Relaxed structures from a DFT study of one Ga atom on free-standing graphene with a divacancy whose 4 rim atoms each carry one H

They can include metastable forms and reference structures, such as a clean host or a free molecule. Learned potentials proposed many of the starting structures, and made any amorphous part.

A slab (C70GaH4, net moment 1 μB), relaxed in r2SCAN+rVV10:
75
Lattice="14.7285 0 0 -7.3642 12.7552 0 0 0 14" pbc="T T F"
H 13.713 0.134 5.787
H -6.743 11.949 5.814
C 6.737 10.22 6.015
C 5.48 10.945 6.008
C 7.957 10.914 6.109
C 5.469 12.35 6.09
C 5.507 8.116 6.238
C 4.274 8.828 6.238
C 6.734 8.813 6.18
C 4.263 10.239 6.176
C 7.974 8.13 6.31
C 3.051 10.971 6.303
C 11.667 0.341 6.377
C 6.752 6.011 6.413
C 5.519 6.713 6.365
C 7.979 6.717 6.398
C 3.052 8.137 6.366
C 1.827 8.854 6.415
C 9.198 8.852 6.406
C -5.541 10.276 6.396
C 1.825 10.27 6.396
C 3.064 12.393 6.394
C 9.208 0.348 6.499
C 9.22 1.764 6.537
C 7.986 3.89 6.532
C 6.759 4.598 6.504
C 9.217 4.596 6.54
C 4.291 6.017 6.465
C 9.209 6.014 6.491
C 3.063 6.726 6.466
C 10.429 6.73 6.524
C -4.305 8.15 6.509
C 0.601 8.153 6.509
C -3.085 8.868 6.549
C -0.626 8.863 6.539
C -0.63 10.281 6.546
C 0.601 10.984 6.49
C 0.611 12.398 6.52
C 6.752 0.355 6.581
C 6.76 1.772 6.587
C 11.686 1.754 6.613
C 5.536 2.485 6.641
C 7.991 2.475 6.55
C 10.457 2.464 6.587
C 5.532 3.897 6.577
C 10.444 3.89 6.601
C 4.301 4.609 6.585
C 11.664 4.61 6.625
C -3.071 6.026 6.583
C -0.618 6.038 6.645
C 1.839 6.031 6.587
C -1.847 6.741 6.592
C 0.607 6.74 6.582
C -1.854 8.159 6.559
C -3.097 10.29 6.602
C -4.326 10.999 6.633
C -1.855 10.991 6.61
C -1.842 12.408 6.63
C 4.304 0.368 6.742
C -1.835 3.912 6.736
C 3.08 3.917 6.726
C 1.85 4.628 6.727
C 4.308 1.784 6.759
C 12.908 2.493 6.839
C -0.611 4.623 6.759
C 3.091 2.509 6.857
C 0.625 3.933 6.857
C -4.296 12.426 6.855
C 1.885 1.813 7.102
C 0.625 2.54 7.098
C 1.936 0.427 7.176
C -0.6 1.889 7.157
H 14.124 0.852 7.434
H -6.32 12.659 7.466
Ga 6.415 11.155 8.213

A slab (C70GaH4, net moment 1 μB), relaxed in r2SCAN+rVV10:
75
Lattice="14.7285 0 0 -7.3642 12.7552 0 0 0 14" pbc="T T F"
H 13.656 0.105 5.437
H -6.737 11.931 5.561
C 7.968 10.892 5.841
C 5.421 12.339 5.79
C 6.739 10.234 5.889
C 5.476 10.947 5.876
C 11.654 0.33 6.135
C 6.735 8.837 6.125
C 4.272 10.253 6.127
C 5.51 8.137 6.245
C 7.969 8.144 6.231
C -5.547 10.277 6.18
C 3.05 10.975 6.236
C 7.974 6.729 6.338
C 4.279 8.844 6.253
C 9.193 8.855 6.271
C 3.05 12.389 6.267
C 9.199 0.354 6.379
C 9.208 1.778 6.386
C 11.678 1.765 6.392
C 7.982 2.486 6.433
C 10.438 2.483 6.401
C 7.979 3.902 6.435
C 9.206 4.607 6.43
C 6.748 6.024 6.383
C 9.202 6.025 6.402
C 5.518 6.731 6.373
C 10.426 6.739 6.427
C -4.308 8.154 6.389
C 3.057 8.151 6.393
C -3.085 8.871 6.421
C 1.827 8.862 6.415
C -3.099 10.296 6.442
C 1.822 10.275 6.357
C -4.327 11.005 6.428
C 0.6 10.989 6.42
C 0.607 12.407 6.423
C 6.745 0.364 6.468
C 6.752 1.78 6.481
C 5.527 3.908 6.53
C 10.434 3.898 6.45
C 6.752 4.611 6.45
C 11.661 4.616 6.509
C -3.073 6.032 6.494
C 4.293 6.032 6.484
C -1.85 6.745 6.527
C 3.065 6.741 6.498
C -1.857 8.164 6.478
C 0.601 8.16 6.497
C -0.628 8.869 6.482
C -0.633 10.286 6.463
C -1.859 10.997 6.481
C -1.848 12.415 6.497
C 4.296 0.373 6.594
C 5.53 2.493 6.557
C 12.912 2.491 6.596
C -1.839 3.918 6.616
C 4.301 4.621 6.571
C -0.621 6.042 6.613
C 1.84 6.043 6.607
C 0.607 6.748 6.583
C 4.303 1.789 6.653
C 3.079 3.924 6.695
C -0.614 4.627 6.702
C 1.852 4.636 6.723
C -4.306 12.425 6.67
C 3.086 2.51 6.767
C 0.627 3.933 6.817
H 14.206 0.79 6.872
C -0.593 1.856 6.902
C 1.918 0.409 7.003
C 1.876 1.804 6.961
C 0.633 2.535 6.968
H -6.329 12.621 7.292
Ga 12.382 1.035 8.563

A slab (C70GaH4, net moment 1 μB), relaxed in r2SCAN+rVV10:
75
Lattice="14.7285 0 0 -7.3642 12.7552 0 0 0 14" pbc="T T F"
H 13.657 0.132 5.238
H -6.769 11.956 5.409
C 5.405 12.351 5.524
C 6.717 10.241 5.624
C 7.942 10.901 5.624
C 5.457 10.964 5.598
C 11.627 0.338 5.848
C 6.709 8.837 5.819
C 4.247 10.257 5.805
C 5.482 8.133 5.904
C 7.94 8.14 5.925
C 4.252 8.843 5.901
C -5.578 10.272 5.929
C 3.026 10.975 5.897
C 3.029 12.39 5.937
C 9.172 0.348 6.046
C 6.72 6.016 6.047
C 5.489 6.725 6.02
C 7.945 6.721 6.011
C 3.03 8.145 6.009
C 1.8 8.856 6.027
C 9.164 8.851 5.981
C 1.798 10.27 5.993
C 9.182 1.764 6.07
C 11.648 1.758 6.087
C 7.956 2.474 6.122
C 10.423 2.467 6.093
C 7.951 3.893 6.12
C 10.409 3.89 6.132
C 6.724 4.601 6.125
C 9.18 4.598 6.107
C -3.101 6.025 6.126
C 4.262 6.024 6.111
C 9.173 6.017 6.072
C -1.878 6.737 6.139
C 3.034 6.732 6.102
C 10.399 6.732 6.084
C -4.335 8.147 6.065
C -1.883 8.156 6.104
C 0.575 8.152 6.095
C -3.111 8.864 6.082
C -0.652 8.86 6.099
C -3.118 10.287 6.124
C -0.654 10.274 6.105
C 0.575 10.98 6.064
C 0.581 12.398 6.087
C 6.722 0.353 6.158
C 6.726 1.769 6.183
C 5.497 3.899 6.21
C 4.268 4.611 6.217
C 11.632 4.607 6.155
C -0.649 6.033 6.202
C 1.807 6.033 6.191
C 0.577 6.738 6.165
C -4.349 11 6.156
C -1.881 10.983 6.153
C -1.868 12.398 6.198
C 4.277 0.347 6.343
C 5.501 2.483 6.27
C 12.867 2.481 6.338
C -1.871 3.905 6.26
C 3.042 3.92 6.332
C -0.645 4.617 6.304
C 1.812 4.624 6.315
C 4.278 1.778 6.398
C 0.587 3.923 6.415
C -4.321 12.394 6.432
C 3.042 2.507 6.471
C 0.575 2.521 6.645
C 1.827 1.806 6.686
C -0.652 1.86 6.68
C 1.919 0.397 6.905
H 14.058 0.818 6.947
H -6.341 12.617 7.171
Ga 3.05 1.196 8.762

A slab (C70GaH4, net moment 1 μB), relaxed in r2SCAN+rVV10:
75
Lattice="14.7285 0 0 -7.3642 12.7552 0 0 0 14" pbc="T T F"
H 5.25 12.399 5.274
H 8.194 10.933 5.51
C 5.387 12.335 6.365
C 7.989 10.964 6.594
Ga 14.596 0.093 6.792
C 5.471 10.905 6.78
C 6.698 10.242 6.857
C 11.641 0.36 7.012
C 4.268 10.244 7.103
C 7.985 8.17 7.246
C 6.74 8.858 7.162
C -5.513 10.325 7.235
C 3.052 10.979 7.181
C 3.068 12.418 7.187
C 11.704 1.754 7.3
C 5.526 8.157 7.334
C 4.289 8.854 7.328
C 9.219 8.906 7.296
C 9.216 0.37 7.385
C 9.231 1.786 7.409
C 10.466 2.482 7.392
C 9.227 6.043 7.438
C 7.996 6.764 7.384
C 1.842 10.287 7.385
C 8.003 2.503 7.495
C 12.925 2.474 7.545
C 8.003 3.918 7.5
C 10.462 3.904 7.455
C 9.232 4.624 7.464
C 11.685 4.614 7.495
C -3.052 6.035 7.52
C 6.77 6.049 7.474
C 5.541 6.749 7.488
C 10.448 6.754 7.468
C -4.29 8.18 7.458
C 3.068 8.159 7.496
C -3.067 8.885 7.531
C 1.845 8.869 7.496
C 0.613 11.002 7.477
C 0.624 12.418 7.475
C 6.764 0.376 7.557
C 6.776 1.797 7.575
C -1.813 3.887 7.585
C 6.778 4.633 7.551
C 4.318 6.049 7.621
C -1.828 6.748 7.581
C 3.083 6.751 7.629
C -1.834 8.167 7.569
C 0.619 8.163 7.595
C -0.611 8.875 7.58
C -3.082 10.302 7.59
C -0.615 10.297 7.562
C -4.325 11.017 7.563
C -1.843 11.008 7.607
C -1.827 12.428 7.609
C 4.317 0.391 7.725
C 5.558 2.512 7.689
C 5.556 3.929 7.664
C -0.592 4.617 7.732
C 4.33 4.641 7.719
C -0.6 6.032 7.673
C 1.861 6.049 7.728
C 0.626 6.751 7.681
C 4.333 1.809 7.808
C 1.877 4.642 7.849
C -4.279 12.448 7.816
C -0.556 1.767 7.894
C 3.121 2.531 7.946
C 0.65 3.923 7.897
C 3.108 3.943 7.852
C 0.67 2.537 8.075
C 1.952 0.424 8.191
C 1.911 1.835 8.153
H -6.226 12.624 8.647
H 13.967 1.062 8.726

A slab (C70GaH4, net moment 1 μB), relaxed in r2SCAN+rVV10:
75
Lattice="14.7285 0 0 -7.3642 12.7552 0 0 0 14" pbc="T T F"
H 7.84 11.836 5.501
H -0.52 0.901 5.749
C 7.903 10.861 5.944
C 6.74 0.363 6.248
C -0.57 1.866 6.213
C 3.04 8.147 6.242
C 4.262 8.832 6.227
C 1.811 8.863 6.239
C 4.243 10.239 6.208
C 6.709 10.212 6.197
C -5.573 10.266 6.167
C 1.805 10.274 6.227
C 0.583 10.989 6.235
C 3.034 10.972 6.232
C -1.857 12.415 6.249
C 0.598 12.406 6.238
C 4.288 0.375 6.285
C 9.193 0.352 6.267
C 4.304 1.796 6.294
C 6.754 1.778 6.282
C 9.209 1.767 6.328
C 3.098 2.531 6.298
C 5.532 2.494 6.29
C 7.984 2.479 6.321
C 12.894 2.496 6.347
C 0.641 2.566 6.294
C 3.079 3.936 6.288
C 5.526 3.906 6.305
C 4.302 4.623 6.292
C 6.754 4.605 6.338
C 1.849 4.652 6.332
C 4.285 6.032 6.299
C 1.829 6.053 6.314
C 3.056 6.741 6.284
C 5.51 6.723 6.327
C 0.594 6.754 6.316
C 5.493 8.125 6.311
C 7.959 8.13 6.333
C -1.873 8.168 6.32
C 0.584 8.165 6.277
C 6.722 8.814 6.318
C -3.101 8.874 6.31
C -0.643 8.873 6.281
C 9.177 8.852 6.316
C -3.114 10.298 6.273
C -0.648 10.287 6.257
C 5.462 10.923 6.291
C -4.342 11.006 6.252
C -1.874 10.999 6.264
C 3.05 12.388 6.275
C 11.651 0.318 6.415
C 1.877 1.839 6.368
C 11.675 1.758 6.397
C 10.447 2.469 6.379
C -1.848 3.915 6.401
C 7.979 3.895 6.352
C 10.435 3.891 6.398
C 0.624 3.966 6.355
C -0.623 4.642 6.368
C 9.206 4.599 6.385
C 11.652 4.614 6.418
C -3.083 6.035 6.404
C 6.744 6.016 6.351
C 9.198 6.016 6.391
C -0.632 6.05 6.354
C 7.969 6.717 6.365
C 10.418 6.737 6.397
C -1.865 6.753 6.365
C -4.318 8.154 6.359
C -4.314 12.435 6.358
C 1.895 0.458 6.531
C 5.432 12.277 6.558
H -6.389 12.729 6.789
H 6.331 12.686 6.964
Ga 0.347 1.732 8.499

A slab (C70GaH4, net moment 1 μB), relaxed in r2SCAN+rVV10:
75
Lattice="14.7285 0 0 -7.3642 12.7552 0 0 0 14" pbc="T T F"
H -6.725 11.891 5.479
H 13.742 0.146 5.788
C 7.983 10.855 5.771
C 6.758 10.206 5.858
C 5.507 10.939 5.922
C 6.749 8.801 6.044
C 5.478 12.336 5.99
C 5.521 8.1 6.139
C 7.981 8.103 6.117
C -5.53 10.232 6.082
C 4.292 10.228 6.098
C 6.757 5.981 6.233
C 5.525 6.69 6.228
C 7.983 6.686 6.198
C 4.292 8.81 6.158
C 9.206 8.812 6.162
C 3.073 10.945 6.215
C 9.213 0.318 6.338
C 11.676 0.308 6.269
C 9.224 1.736 6.328
C 7.994 2.442 6.325
C 7.988 3.861 6.303
C 6.76 4.568 6.296
C 9.213 4.567 6.31
C 4.3 5.987 6.323
C 9.21 5.983 6.267
C 3.071 6.694 6.348
C 10.437 6.695 6.302
C -4.295 8.111 6.27
C 3.069 8.109 6.272
C -3.073 8.826 6.308
C 1.84 8.821 6.312
C 1.84 10.237 6.289
C -3.085 10.253 6.334
C 0.615 10.948 6.343
C -4.312 10.961 6.321
C 0.621 12.368 6.347
C 3.077 12.362 6.284
C 6.757 0.322 6.366
C 6.761 1.738 6.362
C 5.533 2.449 6.412
C 10.459 2.445 6.373
C 5.531 3.863 6.369
C 10.444 3.86 6.378
C 4.305 4.574 6.402
C 11.664 4.573 6.441
C -3.065 5.991 6.389
C -1.842 6.7 6.434
C -1.846 8.117 6.373
C 0.613 8.114 6.387
C -0.614 8.826 6.381
C -0.617 10.243 6.37
C -1.846 10.954 6.382
C -1.839 12.372 6.393
C 4.305 0.328 6.483
C 4.303 1.746 6.514
C 11.7 1.744 6.484
C 3.081 3.872 6.534
C -0.612 5.986 6.539
C 1.844 5.989 6.46
C 0.616 6.698 6.467
C 3.084 2.465 6.625
C 1.85 4.577 6.571
C -4.298 12.381 6.567
C -1.852 3.868 6.651
C -0.613 4.583 6.7
C 12.87 2.464 6.809
C 0.631 3.867 6.762
C 1.93 0.364 6.923
C 1.864 1.764 6.889
C 0.642 2.483 7.027
H -6.321 12.574 7.206
C -0.65 1.877 7.513
Ga 6.41 12.711 8.356
H -0.743 2.346 8.521

A slab (C70GaH4, net moment 1 μB), relaxed in r2SCAN+rVV10:
75
Lattice="14.7285 0 0 -7.3642 12.7552 0 0 0 14" pbc="T T F"
H -6.709 11.917 5.549
H 13.672 0.151 5.551
C 6.73 10.21 5.8
C 5.474 10.935 5.8
C 7.96 10.875 5.838
C 5.435 12.333 5.841
C 5.492 8.099 6.027
C 4.265 8.808 6.027
C 6.721 8.806 5.971
C 4.262 10.226 5.971
C 5.497 6.689 6.126
C 3.04 8.107 6.126
C 7.952 8.107 6.091
C 3.042 10.942 6.092
C 11.647 0.3 6.16
C 6.731 4.566 6.247
C 4.273 5.986 6.205
C 6.729 5.979 6.167
C 9.181 5.983 6.242
C 3.044 6.696 6.205
C 7.956 6.687 6.16
C 0.585 8.115 6.246
C 1.81 8.819 6.166
C 9.173 8.82 6.184
C -5.567 10.239 6.158
C 1.809 10.235 6.16
C 0.587 10.945 6.242
C 3.048 12.357 6.185
C 6.727 0.319 6.335
C 9.184 0.314 6.264
C 6.735 1.732 6.349
C 9.197 1.732 6.274
C 7.966 2.438 6.294
C 10.436 2.44 6.313
C 5.502 3.861 6.325
C 7.962 3.859 6.272
C 10.419 3.855 6.336
C 4.28 4.573 6.316
C 9.185 4.566 6.28
C -3.09 5.988 6.334
C 1.816 5.995 6.316
C -1.871 6.701 6.348
C 0.59 6.697 6.324
C 10.41 6.697 6.275
C -4.324 8.112 6.263
C -1.876 8.12 6.293
C -3.103 8.833 6.273
C -0.642 8.827 6.271
C -0.642 10.239 6.28
C -3.108 10.26 6.313
C -1.875 10.953 6.336
C 0.591 12.366 6.275
C 11.68 1.733 6.395
C 5.499 2.442 6.42
C 11.642 4.565 6.386
C -0.638 5.986 6.419
C -4.343 10.984 6.394
C -1.871 12.367 6.387
C 3.055 3.875 6.455
C 1.825 4.585 6.454
C 4.269 0.309 6.573
C 4.282 1.747 6.585
C 3.06 2.477 6.645
C -1.87 3.854 6.572
C 0.611 3.891 6.645
C -0.632 4.584 6.585
C 12.856 2.444 6.713
C -4.316 12.357 6.712
C 1.845 1.811 6.953
C 0.642 2.506 6.953
C 1.933 0.38 7.389
C -0.641 1.868 7.39
Ga 7.32 12.687 7.673
H 2.247 0.399 8.449
H -0.781 2.151 8.451

A slab (C70GaH4, net moment 1 μB), relaxed in r2SCAN+rVV10:
75
Lattice="14.7285 0 0 -7.3642 12.7552 0 0 0 14" pbc="T T F"
H 4.964 12.212 5.474
Ga -0.439 0.839 5.636
C 5.414 12.373 6.482
H -6.684 11.938 6.797
C 5.534 10.955 6.977
C 6.767 10.256 7.122
C 8.013 10.899 7.088
C 11.664 0.374 7.179
C 4.329 10.273 7.24
C 3.087 10.991 7.296
C 3.086 12.423 7.335
C 6.77 8.85 7.388
C 4.323 8.863 7.434
C -5.509 10.284 7.447
C 9.233 0.365 7.537
C 11.702 1.748 7.502
C 5.549 8.149 7.472
C 3.098 8.162 7.543
C 8.002 8.153 7.499
C 1.869 8.87 7.537
C 9.23 8.861 7.535
C 1.872 10.29 7.459
C 9.24 1.778 7.595
C 10.474 2.473 7.607
C 6.782 6.031 7.623
C 9.238 6.028 7.64
C 3.1 6.746 7.649
C 5.554 6.737 7.594
C 8.008 6.736 7.592
C 10.461 6.74 7.646
C -4.272 8.159 7.626
C -1.817 8.166 7.647
C 0.642 8.166 7.622
C -3.048 8.874 7.636
C -0.589 8.872 7.63
C -0.59 10.292 7.63
C 0.638 10.998 7.559
C 0.641 12.412 7.593
C 6.782 0.367 7.675
C 6.785 1.785 7.701
C 8.012 2.49 7.659
C 12.933 2.487 7.723
C -1.806 3.907 7.713
C 5.56 3.91 7.74
C 8.012 3.904 7.672
C 10.47 3.897 7.661
C 6.785 4.614 7.682
C 9.244 4.608 7.662
C 11.693 4.615 7.662
C -3.039 6.031 7.663
C -0.584 6.041 7.719
C 1.874 6.04 7.726
C 4.327 6.036 7.667
C -1.812 6.746 7.671
C 0.643 6.748 7.695
C -3.059 10.297 7.677
C -4.286 11.006 7.689
C -1.817 11.001 7.693
C -1.809 12.417 7.718
C 4.334 0.374 7.825
C 5.563 2.496 7.771
C 3.108 3.921 7.843
C -0.58 4.619 7.785
C 1.878 4.63 7.834
C 4.33 4.622 7.752
C 4.335 1.79 7.86
C 3.114 2.508 7.936
C 0.65 3.921 7.896
C -4.263 12.426 7.917
C -0.582 1.84 8.002
C 1.903 1.798 8.131
C 0.642 2.513 8.07
C 1.955 0.413 8.227
H 14.104 0.778 8.201
H -6.296 12.634 8.526
